Relaxed structures from a DFT study of these cases:
- an O vacancy with added 2 H near the interface of Al2O3 on Si(001)
- an O vacancy near the interface of Al2O3 on Si(001)

They can include metastable forms and reference structures, such as a clean host or a free molecule. Learned potentials proposed many of the starting structures, and made any amorphous part.

A periodic cell (Al54H6O92Si104), relaxed in r2SCAN:
256
Lattice="10.8885 0 0 0 10.8885 0 0.0498 0.3116 31.9149" pbc="T T T"
O 1.461 4.265 0.015
O 4.044 7.108 0.099
Si 8.373 2.586 0.549
Si 0.241 5.308 0.513
Si 5.112 5.933 0.528
Si 6.009 10.442 0.489
Si 7.743 8.78 0.63
Si 10.699 0.442 0.683
Si 2.571 3.208 0.678
Si 3.049 8.268 0.705
Si 6.868 1.351 1.839
Si 1.386 6.977 1.794
Si 6.813 6.99 1.828
Si 1.44 1.567 1.94
Si 9.573 4.179 1.864
Si 9.495 9.708 1.883
Si 4.108 4.358 1.975
Si 4.316 9.695 1.991
Si 5.522 2.861 3.143
Si 8.217 5.611 3.148
Si 2.851 0.179 3.221
Si 0.044 8.331 3.165
Si 8.212 0.155 3.343
Si 0.019 2.874 3.309
Si 2.713 5.681 3.3
Si 5.552 8.288 3.361
Si 6.865 4.243 4.529
Si 1.426 9.699 4.537
Si 4.163 1.562 4.589
Si 1.39 4.27 4.632
Si 9.567 6.979 4.552
Si 9.575 1.524 4.67
Si 4.114 6.983 4.66
Si 6.887 9.664 4.699
Si 5.504 5.589 5.935
Si 0.083 0.153 5.951
Si 5.501 0.186 5.978
Si 2.781 2.903 5.956
Si 8.205 2.921 5.962
Si 0.032 5.639 5.961
Si 8.257 8.309 6.003
Si 2.76 8.367 5.966
Si 1.423 1.528 7.32
Si 6.861 1.555 7.336
Si 4.146 4.257 7.311
Si 9.57 4.273 7.327
Si 1.41 6.996 7.324
Si 6.857 6.951 7.324
Si 4.123 9.714 7.33
Si 9.619 9.698 7.327
Si 2.771 0.173 8.696
Si 8.252 0.188 8.668
Si 0.047 2.894 8.673
Si 5.49 2.916 8.685
Si 2.793 5.627 8.663
Si 8.221 5.619 8.698
Si 5.496 8.339 8.672
Si 0.072 8.358 8.695
Si 4.13 1.548 10.026
Si 1.42 4.266 10.01
Si 9.58 7.015 10.029
Si 6.875 9.72 10.01
Si 9.588 1.539 10.077
Si 6.862 4.259 10.054
Si 4.148 6.974 10.055
Si 1.415 9.707 10.079
Si 0.066 5.653 11.347
Si 5.532 0.219 11.354
Si 2.755 2.888 11.376
Si 8.191 2.89 11.429
Si 5.548 5.642 11.425
Si 2.778 8.329 11.414
Si 8.228 8.379 11.392
Si 0.058 0.175 11.459
Si 4.176 4.207 12.688
Si 9.564 4.33 12.681
Si 4.189 9.733 12.668
Si 6.838 1.525 12.831
Si 1.423 1.555 12.808
Si 1.399 6.962 12.774
Si 6.912 7.04 12.795
Si 9.549 9.71 12.821
Si 10.854 2.98 14.049
Si 2.836 5.549 14.006
Si 2.882 0.152 14.08
Si 8.312 5.685 14.141
Si 5.541 8.464 14.083
Si 8.172 0.167 14.234
Si 5.445 2.89 14.176
Si 10.897 8.31 14.157
Si 4.136 7.038 15.252
Si 1.467 4.206 15.367
Si 6.829 4.378 15.401
Si 1.431 9.726 15.366
Si 9.479 1.687 15.49
Si 4.146 1.472 15.624
Si 9.618 6.976 15.679
Si 6.805 9.718 15.679
Si 0.44 0.651 16.416
H 6.674 1.854 16.58
Si 2.178 2.291 16.58
Si 5.684 5.985 16.627
Si 2.652 8.181 16.62
Si 7.883 2.889 16.848
Si 0.531 5.814 16.756
Si 7.991 8.138 17.019
Si 5.75 0.446 17.171
O 1.573 7.035 17.161
O 6.846 6.966 17.295
H 4.948 5.354 17.743
H 0.125 0.335 17.838
H 7.218 0.434 17.844
O 3.586 8.734 17.805
O 2.187 2.348 18.249
O 0.441 5.032 18.201
O 7.951 3.12 18.429
O 8.533 8.754 18.405
O 5.168 0.507 18.769
Al 1.077 3.607 19.247
Al 1.588 0.835 19.292
O 1.465 10.01 19.282
Al 7.029 0.807 19.515
Al 3.711 8.262 19.456
O 2.518 4.656 19.599
O 5.393 7.572 19.621
O 8.786 0.561 19.706
O 0.321 2.045 19.678
O 5.466 4.626 19.849
O 7.913 5.551 19.831
Al 1.163 6.027 19.757
Al 6.26 6.13 20.029
O 2.238 7.46 20.009
Al 8.646 9.588 19.968
O 10.682 7.171 20.089
Al 7.491 3.724 20.152
Al 4.419 0.228 20.437
O 6.533 2.207 20.406
Al 0.847 8.755 20.364
O 6.89 10.099 20.364
O 2.853 1.032 20.532
Al 3.92 4.386 20.583
O 0.281 4.649 20.575
Al 9.831 1.596 20.658
Al 9.115 6.573 20.686
O 4.273 9.407 20.681
O 10.169 9.575 20.84
Al 5.981 8.675 21
O 9.017 3.111 21.136
O 8.084 8.05 21.089
O 4.119 3.001 21.651
O 6.103 6.581 21.786
O 5.186 0.686 21.986
O 10.634 0.907 22.049
O 3.415 5.465 22.003
Al 2.789 1.881 22.081
Al 5.82 2.453 22.134
O 6.895 4.02 22.08
Al 10.435 4.413 22.146
O 1.387 9.19 22.122
O 9.073 5.652 22.226
O 1.511 3.096 22.39
Al 10.651 10.011 22.531
Al 4.652 6.436 22.762
O 6.195 9.099 22.762
Al 8.225 8.4 22.887
Al 6.657 10.889 22.936
O 7.355 1.632 22.955
Al 8.31 3.09 22.965
Al 2.174 4.621 22.98
Al 7.218 5.543 23.108
O 0.718 5.582 23.058
O 10.006 8.277 23.2
O 3.976 7.933 23.266
O 8.341 10.174 23.255
O 2.166 0.87 23.361
O 10.056 3.137 23.427
Al 2.429 8.745 23.422
Al 0.416 1.78 23.531
O 5.278 2.701 23.996
O 5.484 5.545 24.001
Al 10.913 6.966 23.961
O 7.658 7.116 23.962
O 7.953 4.321 24.314
Al 4.978 9.146 24.293
O 10.733 10.805 24.254
O 2.989 4.104 24.433
O 5.739 10.792 24.539
O 1.471 7.814 24.588
Al 4.747 4.183 24.727
O 3.205 9.732 24.738
Al 9.119 10.459 24.842
Al 2.15 0.425 25.11
Al 5.072 1.389 25.118
O 1.031 2.042 25.313
O 10.25 6.136 25.365
Al 8.868 5.041 25.598
Al 7.397 7.652 25.648
O 3.442 1.554 25.728
O 5.707 8.252 25.656
O 8.546 9.023 25.711
Al 2.305 3.151 25.868
O 8.554 0.588 26.194
Al 2.004 8.422 26.209
O 1.429 10.203 26.44
O 4.485 4.325 26.501
O 1.846 4.907 26.544
O 7.716 6.075 26.451
O 5.873 2.002 26.581
O 9.871 4.206 26.817
O 3.468 7.421 26.773
Al 0.28 5.73 26.921
Al 3.383 5.688 27.076
Al 7.356 1.355 27.186
O 0.799 7.507 27.191
Al 5.185 8.091 27.428
Al 8.222 9.733 27.373
Al 4.719 2.848 27.691
O 7.244 8.271 27.695
Al 0.399 10.847 27.743
O 2.718 2.886 27.75
Al 9.671 2.964 28
O 9.932 9.706 27.968
O 7.96 2.635 28.183
Al 7.611 6.571 28.176
O 7.048 10.872 28.224
O 10.609 1.504 28.342
O 5.651 6.521 28.267
O 4.678 9.412 28.383
O 9.437 6.868 28.525
Al 10.641 8.116 28.491
O 0.518 5.211 28.687
O 4.418 1.338 28.779
Al 1.903 4.179 28.906
O 3.312 5.265 28.86
O 1.787 10.924 28.931
Al 2.69 1.526 28.955
O 5.596 3.76 28.968
Al 5.448 10.741 29.122
O 7.957 5.211 29.299
Al 4.999 5.385 29.425
Al 7.28 3.624 29.534
Al 9.81 5.396 29.618
O 9.904 3.503 29.687
O 1.639 2.671 29.914
O 0.564 8.561 29.897
Al 10.841 2.059 30.185
Al 1.395 9.929 30.376
O 5.707 10.923 30.837
O 0.383 0.414 31.033
O 5.532 5.556 31.037
O 7.536 3.155 31.157
O 10.289 6.019 31.161
H 8.216 8.72 31.159
H 3.446 2.907 31.515
O 2.634 9.628 31.488
O 9.789 1.987 31.885

A periodic cell (Al54H6O92Si104, charge +1, net moment 1 μB), relaxed in r2SCAN:
256
Lattice="10.8885 0 0 0 10.8885 0 0.0498 0.3116 31.9149" pbc="T T T"
O 1.431 4.251 0.036
O 4.021 7.106 0.112
Si 0.215 5.298 0.516
Si 5.094 5.936 0.535
Si 5.996 10.425 0.497
Si 8.356 2.582 0.552
Si 7.731 8.766 0.634
Si 10.678 0.442 0.679
Si 2.55 3.198 0.675
Si 3.027 8.262 0.722
Si 6.851 1.341 1.837
Si 1.363 6.966 1.795
Si 6.795 6.984 1.835
Si 1.423 1.557 1.939
Si 9.55 4.172 1.871
Si 9.479 9.702 1.881
Si 4.088 4.349 1.97
Si 4.302 9.684 2.002
Si 5.501 2.85 3.137
Si 2.83 0.168 3.22
Si 8.194 5.6 3.153
Si 0.023 8.323 3.164
Si 8.193 0.145 3.341
Si 10.888 2.862 3.307
Si 2.692 5.668 3.298
Si 5.535 8.276 3.369
Si 6.842 4.23 4.526
Si 9.545 6.97 4.546
Si 1.406 9.688 4.533
Si 4.141 1.553 4.58
Si 1.369 4.258 4.626
Si 9.556 1.512 4.665
Si 4.092 6.969 4.656
Si 6.87 9.653 4.695
Si 5.481 5.574 5.935
Si 0.062 0.139 5.95
Si 5.477 0.175 5.969
Si 2.759 2.89 5.951
Si 8.184 2.908 5.959
Si 0.009 5.627 5.956
Si 8.237 8.296 6.003
Si 2.739 8.355 5.963
Si 1.402 1.516 7.311
Si 6.836 1.539 7.321
Si 4.12 4.242 7.303
Si 9.548 4.262 7.317
Si 6.834 6.939 7.316
Si 1.387 6.984 7.312
Si 4.104 9.704 7.319
Si 9.597 9.684 7.321
Si 2.75 0.162 8.692
Si 8.221 0.171 8.662
Si 0.024 2.882 8.671
Si 5.468 2.898 8.678
Si 2.765 5.612 8.658
Si 8.198 5.606 8.697
Si 0.049 8.339 8.692
Si 5.474 8.328 8.669
Si 4.111 1.534 10.017
Si 6.839 4.24 10.038
Si 1.393 4.256 10.006
Si 4.122 6.96 10.036
Si 9.561 6.997 10.026
Si 6.856 9.7 10.007
Si 9.552 1.529 10.054
Si 1.392 9.693 10.059
Si 0.019 0.16 11.43
Si 5.514 0.204 11.355
Si 2.737 2.881 11.374
Si 8.167 2.88 11.43
Si 0.034 5.63 11.364
Si 5.522 5.625 11.409
Si 2.748 8.307 11.403
Si 8.212 8.357 11.403
Si 4.163 9.707 12.639
Si 4.162 4.203 12.679
Si 9.527 4.312 12.701
Si 6.821 1.515 12.825
Si 1.366 1.551 12.759
Si 1.366 6.955 12.772
Si 6.898 6.991 12.782
Si 9.534 9.706 12.81
Si 2.807 5.538 14.007
Si 5.519 8.419 14.05
Si 2.802 11.015 13.999
Si 10.814 2.947 14.067
Si 8.173 0.16 14.232
Si 5.433 2.895 14.178
Si 8.26 5.636 14.196
Si 10.861 8.296 14.174
Si 4.145 6.996 15.237
Si 1.413 9.719 15.345
Si 1.431 4.198 15.354
Si 4.041 1.465 15.477
Si 9.452 1.665 15.537
Si 6.826 4.282 15.497
Si 6.809 9.66 15.599
Si 9.593 6.955 15.7
Si 0.428 0.62 16.45
H 6.761 1.509 16.515
Si 2.14 2.29 16.568
Si 2.691 8.198 16.597
Si 5.66 5.949 16.661
Si 5.702 0.485 16.82
Si 0.556 5.832 16.78
Si 8.266 3.19 17.013
Si 7.945 8.125 17.036
O 1.589 7.075 17.116
H 9.311 4.2 17.333
O 6.783 6.975 17.339
H 4.876 5.374 17.774
O 3.622 8.782 17.761
H 0.166 0.286 17.875
O 2.231 2.404 18.22
O 0.567 5.081 18.238
O 8.457 8.802 18.401
O 5.671 0.555 18.48
O 7.602 2.793 18.494
Al 7.209 1.138 19.337
Al 1.169 3.641 19.308
Al 1.807 0.911 19.373
O 1.657 10.082 19.389
O 8.892 0.602 19.47
Al 3.666 8.541 19.477
O 2.59 4.697 19.669
O 0.467 2.05 19.772
O 7.896 5.583 19.787
Al 1.225 6.087 19.78
O 5.327 7.68 19.774
O 5.538 4.667 19.881
Al 8.644 9.69 19.939
O 2.267 7.561 20.002
Al 6.271 6.245 20.074
O 10.703 7.214 20.075
Al 7.269 3.759 20.204
Al 4.869 0.609 20.429
O 3.179 1.271 20.428
Al 0.87 8.813 20.379
O 6.969 10.372 20.443
O 6.217 2.083 20.47
O 4.419 9.775 20.499
Al 9.875 1.581 20.603
O 0.317 4.682 20.587
Al 9.095 6.644 20.62
Al 3.988 4.452 20.665
O 10.188 9.664 20.802
Al 5.989 8.942 20.932
O 8.82 2.966 20.962
O 8.064 8.139 21.032
O 4.217 3.166 21.837
O 6.19 6.506 21.843
O 3.456 5.575 22.022
O 10.555 0.934 22.102
Al 3.044 1.841 22.126
O 6.908 4.005 22.082
O 1.386 9.19 22.125
Al 10.509 4.647 22.171
O 9.077 5.713 22.155
O 5.066 0.794 22.253
Al 5.83 2.504 22.352
O 1.695 3.102 22.369
Al 10.66 10.021 22.555
O 6.21 9.168 22.727
Al 8.385 3.101 22.844
Al 4.723 6.499 22.794
Al 8.209 8.428 22.864
O 7.391 1.665 22.991
Al 2.272 4.65 22.988
Al 6.693 10.933 23.034
Al 7.239 5.559 23.114
O 0.813 5.66 23.071
O 10.002 8.26 23.137
O 10.137 3.255 23.21
O 4.011 8.005 23.232
O 2.149 0.852 23.264
Al 0.554 1.957 23.343
O 8.375 10.185 23.32
Al 2.438 8.768 23.428
O 5.513 5.572 24.047
Al 0.049 7.024 23.985
O 7.674 7.145 23.957
O 5.349 2.738 24.152
O 8.046 4.333 24.248
Al 4.967 9.192 24.317
O 10.852 10.635 24.305
O 3.024 4.16 24.482
O 1.49 7.845 24.609
O 5.78 10.794 24.631
O 3.192 9.765 24.732
Al 4.775 4.232 24.811
Al 9.207 10.415 24.893
Al 2 0.403 25.027
Al 5.013 1.365 25.18
O 0.984 2.108 25.172
O 10.273 6.14 25.355
Al 8.882 5.051 25.585
Al 7.4 7.659 25.648
O 5.703 8.251 25.646
O 3.347 1.533 25.655
Al 2.291 3.127 25.84
O 8.59 8.99 25.751
O 8.575 0.564 26.212
Al 2.003 8.441 26.24
O 7.714 6.068 26.435
O 1.424 10.214 26.476
O 4.51 4.342 26.568
O 1.845 4.882 26.601
O 5.811 1.942 26.654
O 9.872 4.205 26.804
O 3.465 7.424 26.783
Al 0.277 5.733 26.933
Al 3.388 5.694 27.107
Al 7.342 1.326 27.183
O 0.796 7.508 27.207
Al 5.189 8.092 27.429
Al 8.226 9.716 27.398
O 2.718 2.849 27.733
O 7.224 8.259 27.69
Al 4.709 2.85 27.75
Al 0.392 10.831 27.779
Al 9.655 2.957 27.982
O 9.928 9.696 28.017
O 7.943 2.631 28.157
Al 7.597 6.559 28.167
O 7.054 10.857 28.245
O 10.611 1.507 28.328
O 5.638 6.513 28.27
O 4.671 9.416 28.375
O 9.422 6.865 28.526
Al 10.639 8.102 28.518
O 0.494 5.21 28.699
O 4.401 1.336 28.836
Al 1.887 4.172 28.851
O 3.304 5.25 28.882
Al 2.673 1.514 28.968
O 5.593 3.752 29.012
O 1.775 10.911 28.963
Al 5.439 10.737 29.13
O 7.944 5.202 29.291
Al 4.995 5.381 29.441
Al 7.287 3.609 29.532
Al 9.789 5.388 29.618
O 9.869 3.491 29.676
O 1.619 2.682 29.896
O 0.564 8.535 29.929
Al 10.828 2.063 30.175
Al 1.377 9.918 30.4
O 5.7 10.895 30.848
O 0.357 0.413 31.032
O 5.533 5.571 31.049
O 7.521 3.151 31.163
O 10.255 6.002 31.169
H 8.201 8.702 31.166
H 3.42 2.895 31.511
O 2.606 9.641 31.528
O 9.776 1.993 31.894

A periodic cell (Al54H6O92Si104, charge +2), relaxed in r2SCAN:
256
Lattice="10.8885 0 0 0 10.8885 0 0.0498 0.3116 31.9149" pbc="T T T"
O 1.432 4.249 0.04
O 4.021 7.106 0.113
Si 8.357 2.58 0.546
Si 0.215 5.295 0.511
Si 5.094 5.935 0.528
Si 6.001 10.419 0.491
Si 7.735 8.761 0.625
Si 10.679 0.442 0.67
Si 2.553 3.194 0.665
Si 3.027 8.262 0.717
Si 6.854 1.337 1.831
Si 1.364 6.963 1.788
Si 6.798 6.982 1.827
Si 1.427 1.554 1.931
Si 9.551 4.169 1.866
Si 9.482 9.699 1.872
Si 4.089 4.346 1.964
Si 4.307 9.68 1.997
Si 5.504 2.846 3.13
Si 8.195 5.597 3.148
Si 2.834 0.165 3.213
Si 0.025 8.321 3.157
Si 8.197 0.14 3.334
Si 0.004 2.859 3.3
Si 2.693 5.665 3.292
Si 5.54 8.27 3.365
Si 6.842 4.228 4.516
Si 9.545 6.969 4.535
Si 1.408 9.686 4.522
Si 4.142 1.552 4.571
Si 1.368 4.256 4.616
Si 4.092 6.967 4.647
Si 9.557 1.51 4.654
Si 6.871 9.652 4.685
Si 0.064 0.135 5.946
Si 2.761 2.887 5.947
Si 5.483 5.569 5.932
Si 5.478 0.173 5.965
Si 8.185 2.905 5.954
Si 0.009 5.625 5.952
Si 8.239 8.293 5.999
Si 2.74 8.354 5.96
Si 1.399 1.517 7.3
Si 6.834 1.539 7.311
Si 4.117 4.243 7.295
Si 9.545 4.262 7.308
Si 6.832 6.94 7.305
Si 1.385 6.985 7.302
Si 4.103 9.705 7.311
Si 9.595 9.685 7.311
Si 2.749 0.163 8.691
Si 8.22 0.171 8.66
Si 0.023 2.881 8.669
Si 5.468 2.896 8.676
Si 2.764 5.611 8.657
Si 8.197 5.606 8.697
Si 0.048 8.338 8.691
Si 5.474 8.328 8.669
Si 4.108 1.537 10.01
Si 9.547 1.531 10.046
Si 6.835 4.241 10.03
Si 1.389 4.258 9.998
Si 4.118 6.962 10.028
Si 9.557 6.998 10.019
Si 6.854 9.703 10
Si 1.388 9.696 10.052
Si 5.513 0.205 11.357
Si 10.903 0.161 11.43
Si 2.733 2.883 11.376
Si 8.165 2.883 11.432
Si 0.031 5.629 11.365
Si 5.516 5.623 11.411
Si 2.748 8.309 11.404
Si 8.21 8.358 11.405
Si 4.16 9.711 12.635
Si 4.158 4.202 12.678
Si 9.524 4.314 12.698
Si 6.816 1.521 12.82
Si 1.359 1.553 12.753
Si 1.362 6.958 12.765
Si 6.894 6.988 12.774
Si 9.53 9.711 12.806
Si 2.8 5.539 14.016
Si 2.797 11.018 14
Si 10.809 2.946 14.075
Si 5.517 8.419 14.053
Si 8.169 0.164 14.233
Si 5.427 2.897 14.186
Si 8.255 5.635 14.2
Si 10.859 8.297 14.176
Si 4.148 6.991 15.233
Si 1.409 9.722 15.339
Si 1.43 4.191 15.356
Si 4.035 1.465 15.476
Si 9.446 1.666 15.538
Si 6.826 4.281 15.498
Si 6.807 9.663 15.591
Si 9.592 6.955 15.692
Si 0.417 0.611 16.459
H 6.761 1.513 16.491
Si 2.133 2.282 16.582
Si 2.694 8.202 16.602
Si 5.658 5.949 16.67
Si 5.707 0.491 16.817
Si 0.558 5.83 16.789
Si 8.265 3.192 17.025
Si 7.947 8.13 17.039
O 1.587 7.078 17.093
H 9.311 4.202 17.336
O 6.784 6.982 17.32
H 4.879 5.375 17.785
O 3.628 8.781 17.759
H 0.138 0.264 17.876
O 2.236 2.4 18.226
O 0.574 5.081 18.239
O 8.466 8.808 18.392
O 5.678 0.556 18.466
O 7.595 2.788 18.492
Al 7.208 1.129 19.348
Al 1.169 3.639 19.325
Al 1.81 0.907 19.393
O 1.66 10.079 19.378
O 8.896 0.602 19.465
Al 3.673 8.541 19.482
O 2.588 4.695 19.677
O 0.465 2.047 19.769
O 7.892 5.586 19.786
Al 1.228 6.086 19.801
O 5.334 7.682 19.769
O 5.534 4.669 19.884
Al 8.648 9.691 19.942
O 2.27 7.561 19.995
Al 6.269 6.245 20.089
O 10.705 7.212 20.077
Al 7.264 3.759 20.214
O 3.178 1.272 20.442
Al 0.873 8.814 20.38
O 6.971 10.371 20.428
Al 4.867 0.613 20.453
O 6.209 2.078 20.47
O 4.424 9.778 20.498
Al 9.872 1.581 20.606
O 0.311 4.68 20.59
Al 9.095 6.643 20.626
Al 3.987 4.453 20.676
O 10.193 9.666 20.797
Al 5.996 8.943 20.934
O 8.812 2.962 20.959
O 8.065 8.142 21.029
O 4.219 3.166 21.845
O 6.187 6.511 21.851
O 3.455 5.578 22.029
O 10.558 0.934 22.1
Al 3.041 1.85 22.14
O 6.905 4.007 22.085
O 1.39 9.192 22.122
Al 10.51 4.649 22.18
O 9.075 5.71 22.156
O 5.069 0.794 22.267
Al 5.829 2.505 22.366
O 1.693 3.108 22.375
Al 10.661 10.021 22.556
O 6.219 9.173 22.726
Al 8.384 3.104 22.85
Al 4.721 6.502 22.805
Al 8.208 8.432 22.869
O 7.392 1.667 22.994
Al 2.271 4.655 23
Al 7.237 5.562 23.124
O 0.813 5.666 23.071
O 10.003 8.262 23.133
Al 6.698 10.935 23.052
O 10.135 3.253 23.209
O 4.013 8.012 23.23
O 2.145 0.853 23.267
Al 0.551 1.954 23.35
O 8.381 10.189 23.323
Al 2.439 8.772 23.43
Al 0.049 7.029 23.989
O 7.676 7.147 23.96
O 5.514 5.572 24.052
O 5.349 2.739 24.16
O 8.046 4.334 24.251
Al 4.966 9.195 24.323
O 10.856 10.637 24.304
O 3.024 4.165 24.493
O 1.491 7.849 24.61
O 5.785 10.793 24.641
O 3.194 9.769 24.732
Al 4.777 4.233 24.82
Al 9.213 10.416 24.898
Al 1.999 0.402 25.03
Al 5.013 1.364 25.186
O 0.981 2.109 25.176
O 10.276 6.141 25.357
Al 8.883 5.054 25.589
O 5.704 8.25 25.647
O 3.346 1.532 25.653
Al 7.402 7.662 25.653
Al 2.291 3.122 25.844
O 8.596 8.991 25.754
O 8.58 0.565 26.216
Al 2.003 8.441 26.244
O 7.716 6.069 26.437
O 1.423 10.213 26.476
O 4.515 4.344 26.575
O 1.845 4.875 26.622
O 5.81 1.939 26.659
O 9.873 4.209 26.807
O 3.465 7.425 26.783
Al 0.276 5.736 26.938
Al 3.393 5.696 27.111
Al 7.344 1.324 27.183
O 0.796 7.508 27.212
Al 5.189 8.093 27.43
Al 8.23 9.716 27.402
O 2.725 2.843 27.73
O 7.224 8.261 27.689
Al 4.712 2.849 27.755
Al 0.393 10.833 27.776
Al 9.653 2.958 27.979
O 9.931 9.697 28.025
O 7.943 2.631 28.156
Al 7.597 6.561 28.169
O 7.056 10.856 28.248
O 10.615 1.511 28.324
O 5.638 6.514 28.272
O 4.669 9.415 28.377
O 9.419 6.869 28.534
Al 10.641 8.102 28.525
O 0.489 5.213 28.706
O 4.404 1.336 28.843
Al 1.887 4.175 28.829
O 3.306 5.25 28.885
Al 2.677 1.514 28.967
O 5.595 3.751 29.017
O 1.775 10.911 28.963
Al 5.441 10.736 29.125
O 7.943 5.203 29.295
Al 4.997 5.379 29.438
Al 7.29 3.608 29.53
Al 9.786 5.389 29.617
O 9.865 3.488 29.678
O 1.623 2.687 29.892
O 0.566 8.529 29.94
Al 10.835 2.065 30.161
Al 1.379 9.917 30.395
O 5.7 10.888 30.847
O 0.356 0.415 31.027
O 5.535 5.568 31.049
O 7.516 3.15 31.165
O 10.245 5.999 31.175
H 8.206 8.692 31.159
H 3.426 2.889 31.507
O 2.601 9.65 31.538
O 9.775 1.992 31.898
